Relaxed point defects in NaAgSiBeS4 (I-4)

Each is one defect in a periodic cell, named by the atoms that it adds and removes. Nearby atoms may have rearranged, and its site needn't be the most stable one. Unless it was free, the lattice is the bulk crystal's, which may come from another functional.

P in place of one S atom (Ag6Be6Na6PS23Si6, charge +1), loosely relaxed in r2SCAN:
48
Lattice="-2.9457 -8.8372 4.5203 -8.8372 2.9457 4.5203 -8.8372 -2.9457 -4.5203" pbc="T T T"
Be -11.789 -3.032 -2.315
S -7.402 -4.092 -1.502
S -10.219 -1.914 -1.404
S -4.476 -1.906 -1.204
S -10.388 -7.649 -1.094
S -13.134 -4.137 -1.094
Si -8.721 -2.928 -0.397
Si -14.647 -2.989 -0.125
Si -8.889 -8.72 -0.009
Si -3.055 -2.953 0.002
Na -6.009 -0.051 0.183
Na -11.678 -5.803 0.607
S -13.629 -1.415 0.91
S -1.929 -1.489 1.038
S -9.889 -10.262 1.062
S -7.78 -7.347 1.206
S -4.087 -4.374 1.207
S -15.712 -4.283 1.18
S -13.705 -7.474 1.345
S -9.488 -3.848 1.444
P -8.072 -2.067 1.514
Ag -17.827 -3.055 2.064
Be -14.689 0.006 2.085
Ag -11.643 -8.808 2.158
Be -14.719 -5.826 2.247
Be -3.035 -5.832 2.344
Ag -5.909 -2.89 2.272
Ag -11.937 -2.785 2.263
Be -8.983 -0.129 2.281
Be -8.66 -5.905 2.448
S -7.212 0.829 3.021
S -10.332 -6.862 3.317
S -16.328 -6.762 3.256
S -13.133 -4.819 3.273
S -4.49 -6.961 3.407
S -10.428 -1.097 3.435
S -7.293 -4.843 3.54
Na -14.694 -8.749 4.082
Na -14.75 -2.939 4.413
Si -5.88 -5.955 4.642
Si -11.793 -5.89 4.56
Na -8.857 -2.958 4.824
S -12.87 -7.397 5.64
S -6.981 -7.382 5.78
S -10.825 -4.494 5.841
Ag -14.726 -5.935 6.808
Ag -8.794 -5.82 6.767
Na -11.678 -6.024 8.764

P in place of one S atom (Ag6Be6Na6PS23Si6, charge +3), loosely relaxed in r2SCAN:
48
Lattice="-2.9457 -8.8372 4.5203 -8.8372 2.9457 4.5203 -8.8372 -2.9457 -4.5203" pbc="T T T"
Be -11.738 -2.975 -2.306
S -13.337 -3.977 -1.25
S -10.321 -7.864 -1.174
S -10.154 -1.945 -1.198
S -4.331 -1.828 -1.159
S -7.106 -3.801 -0.767
Na -11.739 -5.874 -0.213
Si -14.774 -2.905 -0.067
Si -8.863 -8.862 0
Si -2.913 -2.913 0.008
Si -9.044 -3.134 0.099
Na -5.745 -6.061 0.298
P -7.099 -2.333 0.763
S -13.693 -7.263 1.013
S -13.693 -1.464 1.066
S -1.792 -1.456 1.119
S -9.896 -10.319 1.176
S -7.872 -7.398 1.182
S -15.798 -4.247 1.202
S -10.077 -4.46 1.283
S -3.958 -4.281 1.252
Ag -17.884 -3.184 2.015
Be -14.539 0.116 2.142
Ag -5.963 -8.814 2.23
Be -14.752 -5.812 2.236
Ag -11.795 -8.805 2.274
Be -8.963 -5.979 2.258
Be -2.991 -5.892 2.258
Ag -11.931 -2.844 2.286
Be -9.139 0.396 2.541
Ag -5.875 -3.123 2.766
S -7.264 0.966 3.036
S -4.595 -6.896 3.238
S -16.263 -6.874 3.282
S -13.215 -4.829 3.289
S -10.415 -7.009 3.41
S -7.487 -4.863 3.43
S -10.322 -1.06 3.357
Na -14.766 -8.873 4.245
Si -11.865 -5.903 4.519
Si -5.908 -5.87 4.525
Na -8.724 -8.674 4.688
Na -8.919 -2.956 4.811
S -13.001 -7.337 5.641
S -10.851 -4.529 5.776
S -6.837 -7.199 5.878
Ag -8.836 -5.781 6.751
Na -11.702 -5.795 8.725

P in place of one S atom (Ag6Be6Na6PS23Si6, charge +2, atomic moments summing to 0.6 μB), loosely relaxed in r2SCAN:
48
Lattice="-2.9457 -8.8372 4.5203 -8.8372 2.9457 4.5203 -8.8372 -2.9457 -4.5203" pbc="T T T"
Be -11.776 -2.98 -2.301
S -10.321 -7.814 -1.157
S -13.336 -4.002 -1.242
S -10.239 -1.971 -1.235
S -4.317 -1.87 -1.193
S -7.149 -3.788 -0.874
Na -11.875 -5.941 -0.11
Si -14.742 -2.915 -0.058
Si -8.872 -8.824 0.026
Si -9.099 -3.151 0.033
Na -5.823 -6.006 0.212
P -7.22 -2.261 0.646
S -13.662 -1.446 1.042
S -1.818 -1.474 1.101
S -9.898 -10.293 1.182
S -13.704 -7.37 1.218
S -7.869 -7.388 1.229
S -10.072 -4.515 1.235
S -3.946 -4.334 1.204
S -15.76 -4.237 1.246
Ag -17.864 -3.16 2.003
Ag -11.894 -2.868 2.231
Be -14.582 0.084 2.155
Ag -11.766 -8.823 2.28
Ag -5.951 -8.774 2.263
Be -8.925 -5.948 2.336
Be -2.978 -5.884 2.286
Be -14.726 -5.818 2.294
Ag -5.845 -3.094 2.517
Be -9.113 0.389 2.56
S -7.256 0.979 3.082
S -4.562 -6.871 3.298
S -16.277 -6.838 3.313
S -13.194 -4.809 3.333
S -10.397 -6.989 3.447
S -7.434 -4.82 3.43
S -10.288 -1.083 3.351
Na -14.742 -8.821 4.21
Si -11.744 0.004 4.501
Na -8.747 -8.734 4.631
Si -11.836 -5.888 4.556
Si -5.919 -5.85 4.56
Na -8.861 -2.961 4.815
S -12.98 -7.319 5.68
S -6.897 -7.26 5.804
S -10.82 -4.516 5.814
Ag -8.785 -5.783 6.739
Na -11.7 -5.801 8.762

P in place of one S atom (Ag13Be13Na13PS51Si13, charge -1), relaxed in r2SCAN:
104
Lattice="-11.7829 5.8915 0 -8.8372 -8.8372 -4.5203 -2.9457 2.9457 13.5608" pbc="T T T"
S -16.605 -4.463 -3.337
S -10.728 -4.469 -3.309
S -18.678 -1.382 -3.276
Be -17.666 -2.965 -2.251
Ag -14.702 0.027 -2.268
Be -11.758 -2.934 -2.249
Ag -8.84 -5.924 -2.133
S -16.077 -1.941 -1.255
S -7.431 -3.923 -1.219
S -10.25 -1.85 -1.202
S -4.351 -1.897 -1.206
S -13.278 1.93 -1.199
S -13.24 -4.004 -1.144
Na -17.647 0.002 -0.244
Na -5.886 0.016 -0.079
Si -14.701 -2.959 0.004
Si -8.82 -2.874 0.002
Na -11.79 0.017 0.017
Si -14.737 2.93 -0.002
Si -8.838 2.964 0.007
Na -11.703 -5.895 0.131
Na -11.79 5.89 0.287
S -15.797 1.481 1.145
S -15.77 -4.354 1.205
S -9.843 -4.272 1.22
S -13.692 -1.507 1.192
S -7.757 -1.464 1.19
P -19.499 -1.427 1.167
S -9.866 1.52 1.184
S -4.021 1.52 1.173
S -13.742 4.329 1.241
Ag -17.677 -2.764 2.057
Be -8.766 -5.845 2.245
Ag -11.797 -2.934 2.246
Ag -5.888 -2.969 2.269
Be -14.744 0.006 2.275
Be -8.819 0.027 2.275
Be -2.989 0.01 2.275
Ag -11.788 2.911 2.274
Ag -5.874 2.957 2.292
S -10.411 4.858 3.237
S -10.401 -6.838 3.269
S -10.355 -1.032 3.32
S -4.508 -1.037 3.339
S -13.212 1.04 3.341
S -1.475 1.015 3.324
S -13.237 -4.804 3.36
S -16.202 -1.013 3.412
S -19.09 1.111 3.415
S -7.342 1.084 3.391
Si -11.794 -5.855 4.521
Si -11.778 -0.006 4.522
Si -5.903 0.022 4.547
Na -14.754 2.947 4.525
Na -8.896 3.028 4.541
Si -11.742 5.954 4.548
Na -14.75 -2.932 4.573
Na -8.845 -2.906 4.563
Si -17.667 0.022 4.552
S -10.734 -4.452 5.723
S -18.736 -1.435 5.689
S -12.812 -1.431 5.723
S -6.926 -1.411 5.745
S -10.738 1.413 5.712
S -4.841 1.431 5.737
S -12.812 4.428 5.662
S -16.623 1.425 5.776
Be -11.767 -2.951 6.804
Be -17.692 -2.934 6.772
Ag -20.626 -0.02 6.774
Ag -14.691 0.013 6.803
Ag -8.829 0.036 6.794
Be -17.665 2.956 6.814
Be -11.771 2.957 6.77
Be -5.886 2.961 6.794
Ag -14.65 5.883 6.761
S -16.136 -1.911 7.84
S -10.179 3.957 7.759
S -13.259 -3.999 7.919
S -10.25 -1.892 7.865
S -19.19 1.905 7.869
S -13.275 1.919 7.874
S -7.368 1.892 7.883
S -16.133 4.01 7.857
Na -11.681 5.984 8.611
Si -8.822 2.948 9.021
Si -14.687 2.995 9.048
Si -14.723 -2.945 9.06
Si -8.822 -2.929 9.055
Na -17.628 0.017 9.057
Na -11.777 0 9.073
Na -5.855 0.005 9.075
S -13.622 4.482 10.148
S -7.784 -1.495 10.239
S -9.87 1.539 10.221
S -15.724 1.56 10.243
S -3.981 1.556 10.243
S -7.806 4.368 10.248
Ag -11.789 2.996 11.242
Be -8.834 0.033 11.296
Ag -5.87 2.989 11.313
Be -14.693 5.942 11.3
S -10.373 4.869 12.364
S -13.236 6.99 12.444

P in place of one S atom (Ag13Be13Na13PS51Si13, atomic moments summing to 0.5 μB), relaxed in r2SCAN:
104
Lattice="-11.7829 5.8915 0 -8.8372 -8.8372 -4.5203 -2.9457 2.9457 13.5608" pbc="T T T"
S -16.627 -4.481 -3.346
S -10.739 -4.481 -3.313
S -18.693 -1.396 -3.303
Be -17.67 -2.965 -2.284
Be -11.778 -2.954 -2.257
Ag -14.709 0.006 -2.271
Ag -8.835 -5.901 -2.182
S -13.285 -4.004 -1.169
S -7.42 -3.969 -1.187
S -16.117 -1.94 -1.24
S -10.265 -1.894 -1.195
S -4.384 -1.895 -1.198
S -13.318 1.905 -1.182
Na -17.597 0.006 -0.132
Na -11.766 -5.913 0.017
Si -14.721 -2.956 0.001
Si -8.849 -2.929 0.009
Na -11.797 -0.006 -0.011
Na -5.916 0.001 -0.022
Si -14.76 2.937 -0.003
Si -8.85 2.944 -0.013
Na -11.787 5.891 0.158
S -15.787 -4.362 1.203
S -9.888 -4.35 1.195
P -19.564 -1.542 1.233
S -13.698 -1.524 1.195
S -7.796 -1.52 1.201
S -15.801 1.511 1.19
S -9.88 1.505 1.172
S -4.018 1.517 1.169
S -13.731 4.346 1.202
Ag -17.754 -2.903 2.096
Be -2.99 -0.005 2.236
Ag -11.817 2.885 2.231
Be -8.83 -5.841 2.282
Ag -5.905 -2.962 2.284
Ag -11.792 -2.941 2.262
Be -14.752 -0.007 2.266
Be -8.841 0 2.264
Ag -5.895 2.946 2.264
S -10.404 4.826 3.228
S -10.358 -6.926 3.329
S -13.211 -4.847 3.329
S -16.26 -1.039 3.348
S -10.365 -1.044 3.33
S -4.49 -1.038 3.333
S -13.227 1.023 3.341
S -7.331 1.047 3.343
S -1.456 1.017 3.29
S -19.115 1.085 3.4
Si -11.789 -5.893 4.523
Na -14.737 -2.938 4.486
Si -17.676 0.011 4.539
Si -11.793 -0.011 4.526
Si -5.902 0.009 4.532
Na -14.754 2.933 4.492
Na -8.869 2.964 4.469
Si -11.804 5.864 4.472
Na -8.862 -2.916 4.59
S -10.752 -4.477 5.723
S -18.721 -1.413 5.728
S -12.831 -1.437 5.719
S -6.93 -1.412 5.736
S -16.621 1.42 5.738
S -10.745 1.423 5.702
S -4.85 1.425 5.72
S -12.834 4.451 5.694
Be -11.787 -2.958 6.796
Be -17.668 -2.935 6.777
Ag -20.627 0.003 6.789
Ag -14.709 0.01 6.794
Ag -8.844 0.019 6.778
Be -17.665 2.949 6.789
Be -5.893 2.949 6.784
Be -11.78 2.95 6.766
Ag -14.713 5.895 6.78
S -16.138 -1.902 7.846
S -10.259 -1.9 7.847
S -10.246 4.017 7.821
S -13.286 -4.006 7.889
S -19.193 1.914 7.856
S -13.278 1.912 7.871
S -7.412 1.912 7.856
S -16.139 3.987 7.856
Si -14.729 -2.95 9.047
Si -8.831 -2.929 9.042
Na -17.671 0 9.031
Na -5.886 -0.006 9.015
Si -14.718 2.948 9.05
Si -8.831 2.965 9.036
Na -11.787 -0.014 9.052
Na -11.788 5.891 9.078
S -7.791 -1.504 10.235
S -15.763 1.512 10.224
S -9.893 1.541 10.212
S -4.003 1.517 10.219
S -7.785 4.377 10.231
S -13.698 4.376 10.253
Be -8.846 0.021 11.288
Ag -11.79 2.951 11.3
Ag -5.873 2.959 11.31
Be -14.746 5.907 11.313
S -10.37 4.86 12.346
S -13.235 6.951 12.392
